Relaxed surfaces of CrUO4 (Pbcn)

Miller indices refer to the conventional cell with roughly a = 4.9 Å, b = 11.8 Å, c = 5.1 Å. A slab's termination, or an adsorbate's site, needn't be the most stable one. Unless it was free, the lattice is the bulk crystal's, which may come from another functional.

A (111) slab with O2H added as an adsorbate (12 Cr, 1 H, 50 O and 12 U atoms, net moment 43 μB), relaxed in r2SCAN+U with the first 23 atoms held:
75
Lattice="7.0504 0 0 3.3691 12.35 0 0 0 25.1184" pbc="T T F"
O 2.681 9.436 6.598
O 2.374 0.563 6.858
O 4.397 4.378 6.904
O 6.464 0.185 7.061
O 7.502 7.682 7.067
Cr 0.813 1.43 7.392
Cr 2.404 7.746 7.432
O 1.97 3.099 7.459
O 4.36 7.383 7.527
U 4.216 2.609 7.67
U 6 8.84 7.663
O 7.295 10.558 7.792
O 6.47 2.865 7.859
U 9.54 10.787 8.089
O 2.303 5.9 8.159
U 7.765 4.504 8.301
O 4.761 10.422 8.254
Cr 4.239 5.652 8.491
Cr 6.046 11.949 8.463
O 4.087 0.967 8.847
O 6.185 5.686 8.918
O 9.338 8.698 9.042
O 1.221 0.818 9.137
O 4.048 3.881 9.413
O 6.289 8.419 9.797
O 9.241 11.578 10.114
O 1.08 3.661 10.284
O 4.164 6.577 10.253
O 6.431 11.449 10.408
Cr 4.467 0.454 10.725
Cr 6.103 6.626 10.659
O 5.763 1.963 10.912
O 8.053 6.399 10.926
U 2.615 7.815 11.027
U 0.909 1.627 11.09
O 3.935 9.525 11.253
O 3.111 1.798 11.35
U 6.136 9.727 11.53
U 4.412 3.524 11.586
O 6.019 4.949 11.694
O 8.335 9.375 11.715
Cr 9.649 10.874 11.888
Cr 7.971 4.72 11.971
O 4.021 12.207 12.171
O 5.945 7.691 12.339
O 2.862 4.771 12.36
O 8.245 12.099 12.5
O 7.808 2.931 12.833
O 2.979 7.46 13.203
O 5.858 10.549 13.483
O 4.744 2.67 13.559
O 7.883 5.675 13.703
O 3.019 10.357 13.778
Cr 2.779 5.684 14.125
Cr 4.405 11.772 14.108
O 2.282 0.967 14.311
U 6.289 6.854 14.324
U 4.571 0.559 14.509
O 4.719 5.462 14.463
O 6.796 0.784 14.71
O 7.592 8.477 14.731
U 2.794 8.721 14.941
U 1.045 2.485 15.012
O 2.688 3.959 15.082
Cr 4.638 3.603 15.183
O 5.039 8.312 15.161
Cr 6.269 9.946 15.225
O 6.599 3.685 15.499
O 7.72 11.127 15.525
O 2.599 6.963 15.706
O 4.796 10.967 15.791
O 4.43 1.887 15.98
O 1.348 1.678 16.875
H 4.941 12.127 16.855
O 1.704 0.517 17.549

A (111) slab with O2H added as an adsorbate (12 Cr, 1 H, 50 O and 12 U atoms, net moment 47 μB), relaxed in r2SCAN+U with the first 23 atoms held:
75
Lattice="7.0504 0 0 3.3691 12.35 0 0 0 25.1184" pbc="T T F"
O 2.681 9.436 6.598
O 2.374 0.563 6.858
O 4.397 4.378 6.904
O 6.464 0.185 7.061
O 7.502 7.682 7.067
Cr 0.813 1.43 7.392
Cr 2.404 7.746 7.432
O 1.97 3.099 7.459
O 4.36 7.383 7.527
U 4.216 2.609 7.67
U 6 8.84 7.663
O 7.295 10.558 7.792
O 6.47 2.865 7.859
U 9.54 10.787 8.089
O 2.303 5.9 8.159
U 7.765 4.504 8.301
O 4.761 10.422 8.254
Cr 4.239 5.652 8.491
Cr 6.046 11.949 8.463
O 4.087 0.967 8.847
O 6.185 5.686 8.918
O 9.338 8.698 9.042
O 1.221 0.818 9.137
O 4.05 3.881 9.414
O 6.289 8.418 9.795
O 9.24 11.594 10.112
O 1.079 3.652 10.287
O 4.169 6.581 10.253
O 6.421 11.458 10.409
Cr 4.461 0.457 10.726
Cr 6.111 6.625 10.658
O 5.762 1.965 10.916
O 8.06 6.391 10.925
U 2.62 7.818 11.027
U 0.91 1.62 11.097
O 3.932 9.535 11.253
O 3.111 1.801 11.357
U 6.133 9.73 11.528
U 4.42 3.522 11.583
O 6.03 4.946 11.7
O 8.332 9.376 11.698
Cr 9.634 10.882 11.881
Cr 7.984 4.71 11.969
O 4.004 12.224 12.195
O 2.879 4.783 12.341
O 5.959 7.692 12.334
O 8.223 12.094 12.496
O 7.829 2.922 12.858
O 2.995 7.471 13.201
O 5.828 10.535 13.481
O 4.755 2.638 13.557
O 7.912 5.664 13.702
O 2.954 10.375 13.76
Cr 2.811 5.695 14.109
Cr 4.358 11.733 14.147
U 6.33 6.843 14.307
O 2.262 0.94 14.375
U 4.552 0.547 14.52
O 4.743 5.442 14.458
O 6.791 0.787 14.767
O 7.624 8.48 14.761
U 1.05 2.471 15.033
O 2.696 3.939 15.011
U 2.829 8.737 14.952
Cr 4.621 3.59 15.159
O 5.075 8.237 15.151
Cr 6.227 9.911 15.224
O 6.593 3.641 15.509
O 7.63 11.151 15.548
O 2.649 6.964 15.709
O 4.645 10.751 15.739
O 4.378 1.904 15.992
O 1.057 1.681 17.051
O 1.516 2.979 17.469
H 7.752 3.358 17.84

A (111) slab with O2H added as an adsorbate (12 Cr, 1 H, 50 O and 12 U atoms, net moment 47 μB), relaxed in r2SCAN+U with the first 23 atoms held:
75
Lattice="7.0504 0 0 3.3691 12.35 0 0 0 25.1184" pbc="T T F"
O 2.681 9.436 6.598
O 2.374 0.563 6.858
O 4.397 4.378 6.904
O 6.464 0.185 7.061
O 7.502 7.682 7.067
Cr 0.813 1.43 7.392
Cr 2.404 7.746 7.432
O 1.97 3.099 7.459
O 4.36 7.383 7.527
U 4.216 2.609 7.67
U 6 8.84 7.663
O 7.295 10.558 7.792
O 6.47 2.865 7.859
U 9.54 10.787 8.089
O 2.303 5.9 8.159
U 7.765 4.504 8.301
O 4.761 10.422 8.254
Cr 4.239 5.652 8.491
Cr 6.046 11.949 8.463
O 4.087 0.967 8.847
O 6.185 5.686 8.918
O 9.338 8.698 9.042
O 1.221 0.818 9.137
O 4.048 3.882 9.409
O 6.289 8.419 9.797
O 9.249 11.58 10.13
O 1.083 3.657 10.271
O 4.163 6.583 10.25
O 6.433 11.439 10.412
Cr 4.47 0.453 10.724
Cr 6.104 6.622 10.658
O 5.762 1.957 10.907
O 8.052 6.399 10.915
U 2.609 7.814 11.018
U 0.913 1.627 11.106
O 3.118 1.792 11.345
O 3.935 9.526 11.264
U 6.136 9.718 11.528
U 4.415 3.52 11.579
O 6.02 4.946 11.682
O 8.329 9.38 11.713
Cr 9.651 10.876 11.9
Cr 7.971 4.704 11.956
O 4.026 12.193 12.205
O 2.861 4.777 12.332
O 5.947 7.69 12.341
O 8.24 12.104 12.513
O 7.819 2.913 12.806
O 2.966 7.469 13.191
O 4.76 2.678 13.547
O 5.873 10.543 13.509
O 7.881 5.675 13.676
O 3.003 10.351 13.803
Cr 2.773 5.671 14.095
Cr 4.411 11.782 14.123
O 2.324 0.89 14.335
U 6.289 6.827 14.323
O 4.708 5.476 14.409
U 4.564 0.591 14.489
O 6.761 0.731 14.73
O 7.561 8.487 14.729
U 2.779 8.698 14.929
U 1.03 2.523 15.088
O 2.709 3.989 15.052
Cr 4.641 3.626 15.168
O 5.052 8.303 15.16
Cr 6.264 9.986 15.242
O 6.533 3.775 15.55
O 7.648 11.018 15.583
O 2.58 6.955 15.698
O 4.843 10.856 15.751
O 4.412 1.891 15.969
O 1.072 1.621 17.063
O 1.53 2.918 17.527
H 7.765 3.284 17.909

A (111) slab with O2H added as an adsorbate (12 Cr, 1 H, 50 O and 12 U atoms, net moment 39 μB), relaxed in r2SCAN+U with the first 23 atoms held:
75
Lattice="7.0504 0 0 3.3691 12.35 0 0 0 25.1184" pbc="T T F"
O 2.681 9.436 6.598
O 2.374 0.563 6.858
O 4.397 4.378 6.904
O 6.464 0.185 7.061
O 7.502 7.682 7.067
Cr 0.813 1.43 7.392
Cr 2.404 7.746 7.432
O 1.97 3.099 7.459
O 4.36 7.383 7.527
U 4.216 2.609 7.67
U 6 8.84 7.663
O 7.295 10.558 7.792
O 6.47 2.865 7.859
U 9.54 10.787 8.089
O 2.303 5.9 8.159
U 7.765 4.504 8.301
O 4.761 10.422 8.254
Cr 4.239 5.652 8.491
Cr 6.046 11.949 8.463
O 4.087 0.967 8.847
O 6.185 5.686 8.918
O 9.338 8.698 9.042
O 1.221 0.818 9.137
O 4.049 3.882 9.408
O 6.289 8.418 9.797
O 9.254 11.581 10.131
O 1.084 3.654 10.271
O 4.164 6.581 10.251
O 6.439 11.432 10.417
Cr 4.476 0.455 10.72
Cr 6.104 6.618 10.658
O 5.765 1.96 10.91
O 8.053 6.392 10.908
U 2.608 7.812 11.017
U 0.918 1.626 11.109
O 3.124 1.796 11.337
O 3.937 9.522 11.264
U 6.137 9.712 11.527
U 4.414 3.521 11.579
O 6.021 4.942 11.681
O 8.328 9.38 11.712
Cr 9.656 10.877 11.9
Cr 7.971 4.702 11.952
O 4.029 12.191 12.211
O 2.86 4.781 12.329
O 5.953 7.69 12.345
O 8.25 12.113 12.515
O 7.831 2.903 12.81
O 2.965 7.474 13.186
O 5.872 10.523 13.507
O 4.749 2.675 13.554
O 7.88 5.691 13.662
O 3.01 10.351 13.808
Cr 2.767 5.682 14.087
Cr 4.43 11.784 14.122
O 2.376 0.867 14.293
U 6.293 6.827 14.333
O 4.695 5.478 14.399
U 4.572 0.596 14.481
O 7.566 8.486 14.736
O 6.771 0.736 14.769
U 2.781 8.703 14.931
O 2.687 3.99 15.049
U 1.029 2.541 15.109
Cr 4.635 3.647 15.164
O 5.059 8.303 15.159
Cr 6.273 9.983 15.246
O 6.534 3.803 15.468
O 7.665 11.027 15.574
O 2.588 6.962 15.695
O 4.854 10.86 15.748
O 4.399 1.901 16.003
H 2.894 1.593 17.031
O 1.953 1.3 17.067
O 1.212 2.523 17.253

A (111) slab with O2H added as an adsorbate (12 Cr, 1 H, 50 O and 12 U atoms, net moment 47 μB), relaxed in r2SCAN+U with the first 23 atoms held:
75
Lattice="7.0504 0 0 3.3691 12.35 0 0 0 25.1184" pbc="T T F"
O 2.681 9.436 6.598
O 2.374 0.563 6.858
O 4.397 4.378 6.904
O 6.464 0.185 7.061
O 7.502 7.682 7.067
Cr 0.813 1.43 7.392
Cr 2.404 7.746 7.432
O 1.97 3.099 7.459
O 4.36 7.383 7.527
U 4.216 2.609 7.67
U 6 8.84 7.663
O 7.295 10.558 7.792
O 6.47 2.865 7.859
U 9.54 10.787 8.089
O 2.303 5.9 8.159
U 7.765 4.504 8.301
O 4.761 10.422 8.254
Cr 4.239 5.652 8.491
Cr 6.046 11.949 8.463
O 4.087 0.967 8.847
O 6.185 5.686 8.918
O 9.338 8.698 9.042
O 1.221 0.818 9.137
O 4.044 3.883 9.411
O 6.29 8.418 9.799
O 9.244 11.582 10.111
O 1.079 3.67 10.292
O 4.163 6.571 10.254
O 6.443 11.441 10.399
Cr 4.472 0.454 10.719
Cr 6.102 6.625 10.662
O 5.761 1.966 10.914
O 8.049 6.4 10.936
U 2.614 7.808 11.026
U 0.909 1.637 11.095
O 3.937 9.512 11.243
O 3.112 1.794 11.349
U 6.139 9.731 11.528
U 4.404 3.53 11.582
O 6.013 4.952 11.703
O 8.338 9.369 11.714
Cr 9.658 10.865 11.871
Cr 7.965 4.721 11.991
O 4.051 12.179 12.126
O 5.938 7.697 12.342
O 2.858 4.78 12.374
O 8.249 12.08 12.48
O 7.818 2.929 12.842
O 2.978 7.455 13.213
O 4.743 2.692 13.547
O 5.882 10.565 13.487
O 7.868 5.688 13.724
O 3.046 10.351 13.764
Cr 2.772 5.685 14.14
Cr 4.415 11.786 14.063
O 2.283 0.997 14.308
U 6.272 6.884 14.333
U 4.59 0.555 14.478
O 4.721 5.473 14.501
O 6.77 0.778 14.562
O 7.574 8.497 14.733
U 2.779 8.728 14.936
U 1.055 2.466 15.049
O 2.693 3.939 15.08
Cr 4.649 3.595 15.181
O 5.024 8.362 15.176
Cr 6.277 9.996 15.242
O 6.622 3.651 15.528
O 7.765 11.116 15.527
O 2.581 6.974 15.714
O 4.84 11.093 15.793
O 4.506 1.877 15.963
H 1.297 0.105 16.617
O 0.854 0.993 16.928
O 1.847 2.006 16.998

A (111) slab with O2H added as an adsorbate (12 Cr, 1 H, 50 O and 12 U atoms, net moment 47 μB), relaxed in r2SCAN+U with the first 23 atoms held:
75
Lattice="7.0504 0 0 3.3691 12.35 0 0 0 25.1184" pbc="T T F"
O 2.681 9.436 6.598
O 2.374 0.563 6.858
O 4.397 4.378 6.904
O 6.464 0.185 7.061
O 7.502 7.682 7.067
Cr 0.813 1.43 7.392
Cr 2.404 7.746 7.432
O 1.97 3.099 7.459
O 4.36 7.383 7.527
U 4.216 2.609 7.67
U 6 8.84 7.663
O 7.295 10.558 7.792
O 6.47 2.865 7.859
U 9.54 10.787 8.089
O 2.303 5.9 8.159
U 7.765 4.504 8.301
O 4.761 10.422 8.254
Cr 4.239 5.652 8.491
Cr 6.046 11.949 8.463
O 4.087 0.967 8.847
O 6.185 5.686 8.918
O 9.338 8.698 9.042
O 1.221 0.818 9.137
O 4.046 3.883 9.406
O 6.287 8.409 9.794
O 9.235 11.593 10.124
O 1.089 3.643 10.271
O 4.17 6.58 10.256
O 6.426 11.457 10.418
Cr 4.461 0.462 10.72
Cr 6.113 6.617 10.662
O 5.756 1.969 10.91
O 8.064 6.38 10.907
U 2.61 7.815 11.023
U 0.916 1.617 11.109
O 3.92 9.538 11.254
O 3.13 1.811 11.35
U 6.127 9.712 11.526
U 4.424 3.527 11.566
O 6.038 4.927 11.677
O 8.325 9.386 11.701
Cr 7.992 4.692 11.95
Cr 9.64 10.88 11.89
O 4 12.214 12.202
O 2.883 4.769 12.324
O 5.984 7.674 12.352
O 8.225 12.13 12.535
O 7.838 2.901 12.822
O 2.997 7.477 13.178
O 5.814 10.498 13.469
O 4.748 2.617 13.577
O 7.928 5.675 13.661
O 2.949 10.372 13.766
Cr 2.817 5.696 14.09
Cr 4.369 11.747 14.152
O 2.367 0.841 14.328
U 6.369 6.818 14.336
O 4.739 5.455 14.379
U 4.538 0.609 14.479
O 6.717 0.737 14.773
O 7.648 8.494 14.791
U 2.859 8.729 14.942
O 2.711 3.986 15.048
U 1.032 2.536 15.104
Cr 4.651 3.653 15.15
O 5.107 8.224 15.155
Cr 6.223 9.896 15.207
O 6.54 3.804 15.467
O 7.592 11.249 15.464
O 2.681 6.958 15.688
O 4.65 10.722 15.732
O 4.393 1.895 15.99
O 1.9 1.294 17.09
H 2.843 1.565 17.107
O 1.187 2.538 17.25

A (111) slab (12 Cr, 48 O and 12 U atoms, net moment 48 μB), relaxed in r2SCAN+U with the first 23 atoms held:
72
Lattice="7.0504 0 0 3.3691 12.35 0 0 0 25.1184" pbc="T T F"
O 2.681 9.436 6.598
O 2.374 0.563 6.858
O 4.397 4.378 6.904
O 6.464 0.185 7.061
O 7.502 7.682 7.067
Cr 0.813 1.43 7.392
Cr 2.404 7.746 7.432
O 1.97 3.099 7.459
O 4.36 7.383 7.527
U 4.216 2.609 7.67
U 6 8.84 7.663
O 7.295 10.558 7.792
O 6.47 2.865 7.859
U 9.54 10.787 8.089
O 2.303 5.9 8.159
U 7.765 4.504 8.301
O 4.761 10.422 8.254
Cr 4.239 5.652 8.491
Cr 6.046 11.949 8.463
O 4.087 0.967 8.847
O 6.185 5.686 8.918
O 9.338 8.698 9.042
O 1.221 0.818 9.137
O 4.05 3.881 9.415
O 6.286 8.421 9.797
O 9.24 11.595 10.117
O 1.081 3.656 10.28
O 4.166 6.58 10.255
O 6.417 11.461 10.412
Cr 4.459 0.458 10.729
Cr 6.108 6.628 10.659
O 5.758 1.967 10.916
O 8.061 6.399 10.925
U 2.62 7.824 11.03
U 0.907 1.617 11.086
O 3.93 9.541 11.259
O 3.11 1.806 11.359
U 6.132 9.731 11.533
U 4.419 3.523 11.59
O 6.028 4.948 11.696
O 8.332 9.379 11.704
Cr 9.632 10.888 11.89
Cr 7.981 4.719 11.962
O 3.994 12.235 12.206
O 5.955 7.691 12.337
O 2.873 4.766 12.364
O 8.221 12.101 12.503
O 7.804 2.925 12.824
O 2.988 7.465 13.205
O 5.822 10.529 13.482
O 4.752 2.65 13.577
O 7.904 5.661 13.702
O 2.955 10.377 13.773
Cr 2.8 5.694 14.129
Cr 4.366 11.747 14.155
U 6.32 6.842 14.316
O 2.28 0.924 14.359
U 4.55 0.559 14.529
O 4.735 5.446 14.464
O 6.795 0.787 14.826
O 7.616 8.479 14.759
U 2.819 8.737 14.95
U 1.041 2.505 14.957
O 2.677 3.963 15.092
Cr 4.634 3.599 15.188
O 5.065 8.251 15.155
Cr 6.227 9.917 15.226
O 6.586 3.659 15.554
O 7.631 11.158 15.557
O 2.641 6.969 15.716
O 4.671 10.79 15.761
O 4.355 1.907 16.021
